Relaxed structures: Fd-3m C(100) on Fm-3m KCl(100)

13 cells of C(100) on 4 of KCl(100), with [05-1] along [011]; the film is strained by −2.7% and −2.7% in the plane and +0.6% along its normal. The learned potential PET-MAD placed the film on the substrate, for up to three pairs of terminations. DFT then relaxed up to 6 Å on each side of the interface, with the rest of the substrate held and the rest of the film rigid, and the same atoms of each slab alone.

The interface (C208Cl24H26K24), relaxed in r2SCAN+rVV10:
282
Lattice="8.8252 0 0 0 8.8252 0 0 0 46.08" pbc="T T F"
Cl 4.41 0.002 6.593
Cl 8.823 0.002 6.593
K 2.205 2.208 6.619
K 6.618 2.208 6.619
Cl 4.41 4.414 6.593
Cl 8.823 4.414 6.593
K 2.205 6.621 6.619
K 6.618 6.621 6.619
K 0.007 0.005 9.711
K 4.42 0.005 9.711
Cl 2.209 2.209 9.712
Cl 6.621 2.209 9.712
K 0.007 4.418 9.711
K 4.42 4.418 9.711
Cl 2.209 6.622 9.712
Cl 6.621 6.622 9.712
Cl 0 0 12.836
Cl 4.413 0 12.836
K 2.206 2.206 12.836
K 6.619 2.206 12.836
Cl 0 4.413 12.836
Cl 4.413 4.413 12.836
K 2.206 6.619 12.836
K 6.619 6.619 12.836
K 0 0 15.956
K 4.413 0 15.956
Cl 2.206 2.206 15.956
Cl 6.619 2.206 15.956
K 0 4.413 15.956
K 4.413 4.413 15.956
Cl 2.206 6.619 15.956
Cl 6.619 6.619 15.956
Cl 8.806 0.062 19.045
Cl 4.394 0.044 19.058
K 2.192 2.258 19.111
K 6.593 2.259 19.105
Cl 8.807 4.438 19.135
Cl 4.391 4.46 19.074
K 2.173 6.659 19.094
K 6.615 6.655 19.062
K 4.397 0.06 22.133
K 8.774 0.119 22.098
Cl 6.624 6.713 22.133
K 4.382 4.523 22.155
Cl 2.197 6.772 22.221
Cl 2.187 2.283 22.294
Cl 6.492 2.255 22.306
K 8.753 4.417 22.351
C 8.149 2.866 25.036
C 6.374 0.215 25.218
C 3.545 0.439 25.202
C 0.917 0.887 25.211
C 4.311 1.582 25.214
C 2.895 3.825 25.218
C 6.286 4.505 25.211
C 3.665 4.968 25.198
C 0.826 5.182 25.218
C 7.046 5.657 25.21
C 1.594 6.33 25.223
C 5.61 7.892 25.208
C 0.157 8.561 25.199
C 7.054 3.384 25.845
C 2.236 0.668 25.892
C 5.593 1.277 25.914
C 0.142 1.994 25.865
C 3.602 2.702 25.9
C 1.616 4.132 25.922
C 4.972 4.734 25.901
C 8.361 5.437 25.916
C 2.887 6.032 25.902
C 6.318 6.771 25.901
C 0.89 7.457 25.906
C 4.324 8.2 25.906
C 7.675 8.797 25.912
C 3.604 7.116 26.733
C 2.842 1.735 26.836
C 6.315 2.353 26.754
C 0.903 3.055 26.764
C 4.365 3.666 26.838
C 5.566 5.805 26.835
C 1.642 8.424 26.834
C 4.954 0.326 26.95
C 8.285 1.026 26.855
C 7.75 4.384 26.854
C 2.256 5.08 26.949
C 0.143 6.49 26.858
C 7.063 7.74 26.855
C 0.547 0.319 27.714
C 7.316 1.694 27.728
C 1.88 2.379 27.729
C 5.331 3.019 27.725
C 8.717 3.707 27.726
C 6.656 5.08 27.713
C 4.596 6.453 27.724
C 2.612 7.777 27.724
C 3.917 1.021 27.759
C 3.293 4.385 27.758
C 1.214 5.769 27.76
C 8.017 7.117 27.784
C 5.994 8.46 27.759
C 6.658 0.666 28.639
C 1.216 1.344 28.622
C 4.624 2.026 28.637
C 8.017 2.701 28.628
C 2.585 3.379 28.638
C 5.99 4.055 28.621
C 0.549 4.738 28.64
C 3.947 5.42 28.637
C 7.333 6.089 28.64
C 1.91 6.777 28.637
C 5.298 7.451 28.637
C 8.701 8.139 28.642
C 3.262 8.809 28.636
C 2.246 0.665 29.53
C 5.641 1.344 29.53
C 0.21 2.023 29.53
C 3.604 2.701 29.53
C 6.998 3.38 29.53
C 1.567 4.059 29.53
C 4.962 4.738 29.53
C 8.356 5.417 29.53
C 2.925 6.096 29.53
C 6.319 6.775 29.53
C 0.889 7.453 29.53
C 4.283 8.132 29.53
C 7.677 8.811 29.53
C 4.962 0.325 30.425
C 8.356 1.004 30.425
C 2.925 1.683 30.425
C 6.319 2.362 30.425
C 0.889 3.041 30.425
C 4.283 3.72 30.425
C 7.677 4.399 30.425
C 2.246 5.077 30.425
C 5.641 5.756 30.425
C 0.21 6.435 30.425
C 3.604 7.114 30.425
C 6.998 7.793 30.425
C 1.567 8.472 30.425
C 0.549 0.325 31.32
C 3.943 1.004 31.32
C 7.338 1.683 31.32
C 1.907 2.362 31.32
C 5.301 3.041 31.32
C 8.695 3.72 31.32
C 3.265 4.399 31.32
C 6.659 5.077 31.32
C 1.228 5.756 31.32
C 4.622 6.435 31.32
C 8.017 7.114 31.32
C 2.586 7.793 31.32
C 5.98 8.472 31.32
C 6.659 0.665 32.216
C 1.228 1.344 32.216
C 4.622 2.023 32.216
C 8.017 2.701 32.216
C 2.586 3.38 32.216
C 5.98 4.059 32.216
C 0.549 4.738 32.216
C 3.943 5.417 32.216
C 7.338 6.096 32.216
C 1.907 6.775 32.216
C 5.301 7.453 32.216
C 8.695 8.132 32.216
C 3.265 8.811 32.216
C 2.246 0.665 33.111
C 5.641 1.344 33.111
C 0.21 2.023 33.111
C 3.604 2.701 33.111
C 6.998 3.38 33.111
C 1.567 4.059 33.111
C 4.962 4.738 33.111
C 8.356 5.417 33.111
C 2.925 6.096 33.111
C 6.319 6.775 33.111
C 0.889 7.453 33.111
C 4.283 8.132 33.111
C 7.677 8.811 33.111
C 4.962 0.325 34.006
C 8.356 1.004 34.006
C 2.925 1.683 34.006
C 6.319 2.362 34.006
C 0.889 3.041 34.006
C 4.283 3.72 34.006
C 7.677 4.399 34.006
C 2.246 5.077 34.006
C 5.641 5.756 34.006
C 0.21 6.435 34.006
C 3.604 7.114 34.006
C 6.998 7.793 34.006
C 1.567 8.472 34.006
C 0.549 0.325 34.898
C 3.943 1.004 34.898
C 7.337 1.683 34.898
C 1.906 2.361 34.898
C 5.301 3.04 34.898
C 8.695 3.719 34.898
C 3.264 4.398 34.898
C 6.659 5.077 34.898
C 1.228 5.756 34.898
C 4.622 6.435 34.898
C 8.016 7.114 34.898
C 2.585 7.792 34.898
C 5.98 8.471 34.898
C 6.659 0.664 35.791
C 1.228 1.343 35.791
C 4.622 2.022 35.791
C 8.016 2.701 35.791
C 2.585 3.38 35.791
C 5.98 4.059 35.791
C 0.549 4.738 35.791
C 3.943 5.417 35.791
C 7.337 6.095 35.791
C 1.907 6.774 35.791
C 5.301 7.453 35.791
C 8.695 8.132 35.791
C 3.264 8.811 35.791
C 2.245 0.663 36.68
C 5.64 1.342 36.68
C 0.209 2.021 36.68
C 3.603 2.699 36.68
C 6.997 3.378 36.68
C 1.566 4.057 36.68
C 4.961 4.736 36.68
C 8.355 5.415 36.68
C 2.924 6.094 36.68
C 6.318 6.772 36.68
C 0.888 7.451 36.68
C 4.282 8.13 36.68
C 7.676 8.809 36.68
C 4.959 0.323 37.584
C 8.354 1.002 37.584
C 2.923 1.681 37.584
C 6.317 2.359 37.584
C 0.886 3.038 37.584
C 4.28 3.717 37.584
C 7.675 4.396 37.584
C 2.244 5.075 37.584
C 5.638 5.754 37.584
C 0.207 6.433 37.584
C 3.602 7.111 37.584
C 6.996 7.79 37.584
C 1.565 8.469 37.584
C 0.629 0.446 38.424
C 4.023 1.124 38.424
C 7.418 1.803 38.424
C 1.987 2.482 38.424
C 5.381 3.161 38.424
C 8.775 3.84 38.424
C 3.344 4.519 38.424
C 6.739 5.198 38.424
C 1.308 5.876 38.424
C 4.702 6.555 38.424
C 8.096 7.234 38.424
C 2.666 7.913 38.424
C 6.06 8.592 38.424
H 6.621 0.605 38.663
H 1.19 1.284 38.663
H 4.584 1.963 38.663
H 7.979 2.642 38.663
H 2.548 3.321 38.663
H 5.942 4 38.663
H 0.511 4.679 38.663
H 3.906 5.357 38.663
H 7.3 6.036 38.663
H 1.869 6.715 38.663
H 5.263 7.394 38.663
H 8.658 8.073 38.663
H 3.227 8.752 38.663
H 0.437 0.144 39.458
H 3.831 0.823 39.458
H 7.225 1.502 39.458
H 1.794 2.181 39.458
H 5.189 2.86 39.458
H 8.583 3.539 39.458
H 3.152 4.218 39.458
H 6.546 4.896 39.458
H 1.115 5.575 39.458
H 4.51 6.254 39.458
H 7.904 6.933 39.458
H 2.473 7.612 39.458
H 5.867 8.291 39.458

The strained slab of Fd-3m C(100) alone (C208H26), relaxed in r2SCAN+rVV10:
234
Lattice="8.8252 0 0 0 8.8252 0 0 0 28" pbc="T T F"
C 8.082 2.8 6.752
C 3.535 0.453 6.948
C 0.905 0.902 6.948
C 3.657 4.974 6.95
C 7.04 5.674 6.945
C 0.153 8.578 6.945
C 6.372 0.228 6.955
C 4.304 1.593 6.952
C 2.888 3.835 6.955
C 6.285 4.523 6.957
C 0.823 5.204 6.965
C 1.589 6.35 6.951
C 5.607 7.907 6.954
C 2.222 0.679 7.634
C 0.132 2.01 7.606
C 3.597 2.714 7.644
C 7.05 3.398 7.591
C 4.968 4.748 7.639
C 2.878 6.043 7.642
C 6.313 6.785 7.646
C 0.878 7.469 7.647
C 4.317 8.211 7.641
C 5.587 1.288 7.654
C 1.606 4.142 7.657
C 8.35 5.447 7.653
C 7.668 8.807 7.652
C 6.306 2.364 8.5
C 0.89 3.063 8.503
C 3.595 7.129 8.474
C 8.281 1.033 8.597
C 2.833 1.746 8.575
C 4.357 3.682 8.578
C 7.739 4.394 8.595
C 5.559 5.82 8.577
C 0.138 6.5 8.597
C 7.058 7.753 8.598
C 1.631 8.434 8.576
C 4.944 0.339 8.69
C 2.247 5.093 8.69
C 0.539 0.33 9.461
C 3.908 1.034 9.5
C 7.31 1.702 9.467
C 1.871 2.391 9.468
C 5.321 3.034 9.466
C 8.706 3.716 9.466
C 3.282 4.395 9.501
C 6.649 5.093 9.455
C 1.205 5.78 9.504
C 4.589 6.466 9.465
C 8.009 7.123 9.523
C 2.602 7.79 9.466
C 5.986 8.473 9.499
C 6.651 0.678 10.381
C 1.209 1.358 10.364
C 4.617 2.038 10.379
C 8.006 2.71 10.369
C 2.576 3.389 10.379
C 5.982 4.068 10.364
C 0.539 4.746 10.38
C 3.939 5.432 10.377
C 7.324 6.101 10.383
C 1.902 6.789 10.378
C 5.29 7.465 10.378
C 8.691 8.146 10.384
C 3.254 8.821 10.377
C 2.238 0.676 11.271
C 5.632 1.355 11.271
C 0.201 2.034 11.271
C 3.595 2.712 11.271
C 6.99 3.391 11.271
C 1.559 4.07 11.271
C 4.953 4.749 11.271
C 8.347 5.428 11.271
C 2.917 6.107 11.271
C 6.311 6.785 11.271
C 0.88 7.464 11.271
C 4.274 8.143 11.271
C 7.668 8.822 11.271
C 4.953 0.336 12.166
C 8.347 1.015 12.166
C 2.917 1.694 12.166
C 6.311 2.373 12.166
C 0.88 3.052 12.166
C 4.274 3.731 12.166
C 7.668 4.41 12.166
C 2.238 5.088 12.166
C 5.632 5.767 12.166
C 0.201 6.446 12.166
C 3.595 7.125 12.166
C 6.99 7.804 12.166
C 1.559 8.483 12.166
C 0.54 0.336 13.062
C 3.935 1.015 13.062
C 7.329 1.694 13.062
C 1.898 2.373 13.062
C 5.293 3.052 13.062
C 8.687 3.731 13.062
C 3.256 4.41 13.062
C 6.65 5.088 13.062
C 1.219 5.767 13.062
C 4.614 6.446 13.062
C 8.008 7.125 13.062
C 2.577 7.804 13.062
C 5.971 8.483 13.062
C 6.65 0.676 13.957
C 1.219 1.355 13.957
C 4.614 2.034 13.957
C 8.008 2.712 13.957
C 2.577 3.391 13.957
C 5.971 4.07 13.957
C 0.54 4.749 13.957
C 3.935 5.428 13.957
C 7.329 6.107 13.957
C 1.898 6.785 13.957
C 5.293 7.464 13.957
C 8.687 8.143 13.957
C 3.256 8.822 13.957
C 2.238 0.676 14.852
C 5.632 1.355 14.852
C 0.201 2.034 14.852
C 3.595 2.712 14.852
C 6.99 3.391 14.852
C 1.559 4.07 14.852
C 4.953 4.749 14.852
C 8.347 5.428 14.852
C 2.917 6.107 14.852
C 6.311 6.785 14.852
C 0.88 7.464 14.852
C 4.274 8.143 14.852
C 7.668 8.822 14.852
C 4.953 0.336 15.748
C 8.347 1.015 15.748
C 2.917 1.694 15.748
C 6.311 2.373 15.748
C 0.88 3.052 15.748
C 4.274 3.731 15.748
C 7.668 4.41 15.748
C 2.238 5.088 15.748
C 5.632 5.767 15.748
C 0.201 6.446 15.748
C 3.595 7.125 15.748
C 6.99 7.804 15.748
C 1.559 8.483 15.748
C 0.54 0.336 16.639
C 3.934 1.015 16.639
C 7.329 1.694 16.639
C 1.898 2.372 16.639
C 5.292 3.051 16.639
C 8.686 3.73 16.639
C 3.256 4.409 16.639
C 6.65 5.088 16.639
C 1.219 5.767 16.639
C 4.613 6.445 16.639
C 8.008 7.124 16.639
C 2.577 7.803 16.639
C 5.971 8.482 16.639
C 6.65 0.675 17.532
C 1.219 1.354 17.532
C 4.613 2.033 17.532
C 8.008 2.712 17.532
C 2.577 3.391 17.532
C 5.971 4.07 17.532
C 0.54 4.749 17.532
C 3.934 5.427 17.532
C 7.329 6.106 17.532
C 1.898 6.785 17.532
C 5.292 7.464 17.532
C 8.686 8.143 17.532
C 3.256 8.822 17.532
C 2.237 0.674 18.421
C 5.631 1.353 18.421
C 0.2 2.031 18.421
C 3.594 2.71 18.421
C 6.989 3.389 18.421
C 1.558 4.068 18.421
C 4.952 4.747 18.421
C 8.346 5.426 18.421
C 2.915 6.104 18.421
C 6.31 6.783 18.421
C 0.879 7.462 18.421
C 4.273 8.141 18.421
C 7.667 8.82 18.421
C 4.951 0.334 19.325
C 8.345 1.012 19.325
C 2.914 1.691 19.325
C 6.308 2.37 19.325
C 0.878 3.049 19.325
C 4.272 3.728 19.325
C 7.666 4.407 19.325
C 2.235 5.086 19.325
C 5.63 5.764 19.325
C 0.199 6.443 19.325
C 3.593 7.122 19.325
C 6.987 7.801 19.325
C 1.556 8.48 19.325
C 0.62 0.457 20.166
C 4.015 1.135 20.166
C 7.409 1.814 20.166
C 1.978 2.493 20.166
C 5.372 3.172 20.166
C 8.767 3.851 20.166
C 3.336 4.53 20.166
C 6.73 5.208 20.166
C 1.299 5.887 20.166
C 4.693 6.566 20.166
C 8.088 7.245 20.166
C 2.657 7.924 20.166
C 6.051 8.603 20.166
H 6.612 0.616 20.404
H 1.181 1.295 20.404
H 4.576 1.974 20.404
H 7.97 2.653 20.404
H 2.539 3.332 20.404
H 5.934 4.011 20.404
H 0.503 4.689 20.404
H 3.897 5.368 20.404
H 7.291 6.047 20.404
H 1.86 6.726 20.404
H 5.255 7.405 20.404
H 8.649 8.084 20.404
H 3.218 8.763 20.404
H 0.428 0.155 21.199
H 3.822 0.834 21.199
H 7.216 1.513 21.199
H 1.786 2.192 21.199
H 5.18 2.871 21.199
H 8.574 3.55 21.199
H 3.143 4.229 21.199
H 6.538 4.907 21.199
H 1.107 5.586 21.199
H 4.501 6.265 21.199
H 7.895 6.944 21.199
H 2.465 7.623 21.199
H 5.859 8.302 21.199
